Relaxed structures: Fm-3m BaF2(110) on P2/c InNbO4(110)

3 cells of BaF2(110) on 2 of InNbO4(110), with [1-1-2] along [1-10]; the film is strained by +0.2% and −3.5% in the plane and +1.7% along its normal. The learned potential PET-MAD placed the film on the substrate, for up to three pairs of terminations. DFT then relaxed up to 6 Å on each side of the interface, with the rest of the substrate held and the rest of the film rigid, and the same atoms of each slab alone.

The interface (27 Ba, 54 F, 20 In, 20 Nb and 80 O atoms), relaxed in r2SCAN+rVV10:
201
Lattice="-0.0866 7.5468 0 -10.2926 0 0 0 0 51.84" pbc="T T F"
O -9.011 1.048 6.653
O -3.864 1.048 6.653
O -8.536 4.556 6.71
O -3.389 4.556 6.71
In -8.753 6.582 7.283
In -3.607 6.582 7.283
Nb -9.021 2.817 7.363
Nb -3.875 2.817 7.363
O -5.59 3.191 7.766
O -0.444 3.191 7.766
O -6.895 7.212 7.906
O -1.748 7.212 7.906
O -8.146 2.551 8.994
O -3 2.551 8.994
O -9.767 6.237 9.085
O -4.621 6.237 9.085
Nb -6.291 7.186 9.628
Nb -1.145 7.186 9.628
In -6.312 3.42 9.703
In -1.166 3.42 9.703
O -5.476 1.367 9.885
O -0.329 1.367 9.885
O -7.24 5.285 9.909
O -2.094 5.285 9.909
O -7.852 0.002 10.699
O -2.705 0.002 10.699
O -9.665 3.933 10.765
O -4.519 3.933 10.765
In -8.863 1.82 10.99
In -3.717 1.82 10.99
Nb -8.872 5.631 10.976
Nb -3.726 5.631 10.976
O -5.344 6.615 11.495
O -0.197 6.615 11.495
O -7.101 2.847 11.659
O -1.954 2.847 11.659
O -8.119 5.521 12.698
O -2.973 5.521 12.698
O -9.83 1.754 12.851
O -4.684 1.754 12.851
Nb -6.303 2.767 13.366
Nb -1.157 2.767 13.366
In -6.346 6.555 13.354
In -1.2 6.555 13.354
O -7.257 0.854 13.606
O -2.11 0.854 13.606
O -5.546 4.478 13.572
O -0.4 4.478 13.572
O -7.922 3.097 14.454
O -2.776 3.097 14.454
O -9.719 7.02 14.487
O -4.573 7.02 14.487
Nb -8.876 1.184 14.693
Nb -3.73 1.184 14.693
In -8.919 4.943 14.706
In -3.773 4.943 14.706
O -5.349 2.197 15.208
O -0.203 2.197 15.208
O -7.146 5.977 15.361
O -2 5.977 15.361
O -8.119 1.089 16.413
O -2.973 1.089 16.413
O -9.916 4.869 16.567
O -4.77 4.869 16.567
In -6.346 2.123 17.069
In -1.2 2.123 17.069
Nb -6.389 5.882 17.082
Nb -1.243 5.882 17.082
O -5.546 0.046 17.288
O -0.4 0.046 17.288
O -7.343 3.969 17.321
O -2.197 3.969 17.321
O -9.719 2.589 18.202
O -4.573 2.589 18.202
O -8.009 6.212 18.169
O -2.863 6.212 18.169
In -8.919 0.511 18.421
In -3.773 0.511 18.421
Nb -8.963 4.299 18.408
Nb -3.816 4.299 18.408
O -5.436 5.312 18.924
O -0.29 5.312 18.924
O -7.146 1.545 19.077
O -2 1.545 19.077
O -8.161 4.233 20.098
O -3.029 4.218 20.102
O -9.924 0.438 20.324
O -4.778 0.419 20.305
Nb -6.392 1.414 20.801
Nb -1.247 1.428 20.802
In -6.387 5.278 20.785
In -1.256 5.273 20.767
O -5.611 3.118 20.985
O -0.463 3.133 20.996
O -7.434 7.072 21.112
O -2.273 7.088 21.076
O -8.016 1.767 21.878
O -2.872 1.783 21.873
O -4.641 5.719 21.946
In -8.946 3.636 22.018
O -9.824 5.726 21.985
In -3.828 3.642 22.068
Nb -3.879 7.434 22.201
Nb -9.054 7.451 22.247
O -5.466 0.841 22.723
O -7.153 4.56 22.69
O -2.045 4.624 22.668
O -0.344 0.843 22.783
O -3.259 7.454 23.933
O -4.642 3.649 23.971
O -9.582 3.766 23.971
O -8.387 7.454 23.963
Nb -1.007 4.333 24.207
Nb -6.343 4.164 24.325
In -6.393 0.51 24.56
In -1.349 0.556 24.659
O -7.048 2.58 25.046
O -1.718 2.787 24.999
O -6.241 5.873 25.12
O -1.054 5.939 25.121
F -5.919 0.735 26.579
F -0.825 0.842 26.659
Ba -8.596 1.229 27.297
Ba -1.984 3.658 27.54
F -4.566 3.534 27.579
Ba -5.325 5.982 27.606
F -9.75 3.45 27.702
F -2.8 6.045 27.699
F -7.816 6.454 27.855
F -9.61 0.012 29.578
F -7.822 2.314 29.551
Ba -8.793 4.916 29.627
F -2.63 2.319 29.659
Ba -5.268 2.362 29.739
F -4.599 7.42 29.705
Ba -1.938 7.357 29.683
F -6.165 4.816 29.804
F -1.104 4.878 29.757
Ba -8.731 1.115 31.847
F -6.118 1.112 31.922
F -1.052 1.096 31.913
F -9.539 3.623 31.883
F -4.477 3.603 31.899
Ba -1.863 3.615 31.924
Ba -5.371 6.138 31.929
F -2.747 6.146 31.889
F -7.999 6.155 31.885
F -7.918 2.361 34.119
Ba -5.307 2.365 34.118
F -2.697 2.371 34.119
Ba -8.767 4.88 34.118
F -6.157 4.886 34.119
F -1.085 4.877 34.119
F -9.616 7.402 34.119
F -4.545 7.392 34.119
Ba -1.934 7.396 34.118
Ba -8.724 1.107 36.331
F -6.113 1.113 36.332
F -1.042 1.103 36.331
F -9.573 3.628 36.332
F -4.502 3.619 36.331
Ba -1.891 3.623 36.331
F -7.961 6.135 36.331
Ba -5.351 6.138 36.331
F -2.74 6.144 36.332
F -7.918 2.361 38.544
Ba -5.307 2.365 38.543
F -2.697 2.371 38.544
Ba -8.767 4.88 38.543
F -6.157 4.886 38.544
F -1.085 4.877 38.544
F -9.616 7.402 38.544
F -4.545 7.392 38.544
Ba -1.934 7.396 38.543
Ba -8.724 1.107 40.747
Ba -1.891 3.623 40.747
Ba -5.351 6.138 40.747
F -6.105 1.118 40.776
F -1.049 1.102 40.776
F -9.564 3.633 40.776
F -4.509 3.617 40.776
F -7.969 6.133 40.776
F -2.732 6.149 40.776
F -7.924 2.352 42.971
Ba -5.308 2.365 43.044
F -2.689 2.383 42.974
Ba -8.768 4.881 43.044
F -6.149 4.899 42.974
F -1.091 4.867 42.971
F -9.609 7.414 42.974
F -4.551 7.383 42.971
Ba -1.935 7.397 43.044
Ba -8.723 1.107 45.073
Ba -1.89 3.623 45.073
Ba -5.35 6.138 45.073
F -6.154 1.019 45.151
F -0.999 1.195 45.16
F -9.614 3.534 45.151
F -4.459 3.71 45.16
F -2.781 6.05 45.151
F -7.919 6.226 45.16

The strained slab of Fm-3m BaF2(110) alone (27 Ba and 54 F atoms), relaxed in r2SCAN+rVV10:
81
Lattice="-0.0866 7.5468 0 -10.2926 0 0 0 0 30.72" pbc="T T F"
F -6.155 1.027 6.548
F -1.008 1.184 6.545
F -9.615 3.542 6.548
F -4.468 3.7 6.545
F -2.782 6.058 6.548
F -7.927 6.215 6.545
Ba -8.728 1.106 6.613
Ba -1.895 3.621 6.613
Ba -5.355 6.137 6.613
F -7.93 2.348 8.719
Ba -5.311 2.363 8.654
F -2.691 2.381 8.718
Ba -8.771 4.879 8.654
F -6.151 4.896 8.718
F -1.097 4.863 8.719
F -9.611 7.412 8.718
F -4.557 7.379 8.719
Ba -1.938 7.395 8.654
Ba -8.728 1.105 10.946
F -6.109 1.113 10.919
F -1.053 1.1 10.919
F -9.569 3.628 10.919
F -4.513 3.615 10.919
Ba -1.895 3.621 10.946
F -7.973 6.131 10.919
Ba -5.355 6.137 10.946
F -2.736 6.144 10.919
F -7.922 2.359 13.147
Ba -5.311 2.363 13.147
F -2.701 2.369 13.148
Ba -8.771 4.878 13.147
F -6.16 4.884 13.148
F -1.089 4.875 13.147
F -9.62 7.4 13.148
F -4.549 7.39 13.147
Ba -1.938 7.394 13.147
Ba -8.727 1.105 15.359
F -6.117 1.111 15.36
F -1.046 1.101 15.36
F -9.577 3.626 15.36
F -4.505 3.617 15.36
Ba -1.895 3.621 15.359
F -7.965 6.133 15.36
Ba -5.354 6.136 15.359
F -2.744 6.142 15.36
F -7.922 2.359 17.572
Ba -5.311 2.363 17.572
F -2.701 2.369 17.573
Ba -8.771 4.878 17.572
F -6.16 4.884 17.573
F -1.089 4.875 17.572
F -9.62 7.4 17.573
F -4.549 7.39 17.572
Ba -1.938 7.394 17.572
Ba -8.728 1.105 19.775
F -6.109 1.116 19.804
F -1.053 1.1 19.804
F -9.568 3.631 19.804
F -4.513 3.615 19.804
Ba -1.895 3.621 19.775
F -7.973 6.131 19.804
Ba -5.355 6.136 19.775
F -2.735 6.147 19.804
F -7.928 2.35 22
F -2.693 2.381 22.003
F -6.153 4.897 22.003
F -1.095 4.865 22
F -9.613 7.412 22.003
F -4.555 7.381 22
Ba -5.312 2.363 22.073
Ba -8.771 4.879 22.073
Ba -1.938 7.395 22.073
Ba -8.727 1.105 24.101
Ba -1.894 3.621 24.101
Ba -5.354 6.136 24.101
F -6.158 1.016 24.179
F -1.003 1.193 24.188
F -9.618 3.532 24.179
F -4.463 3.708 24.188
F -2.785 6.048 24.179
F -7.923 6.224 24.188
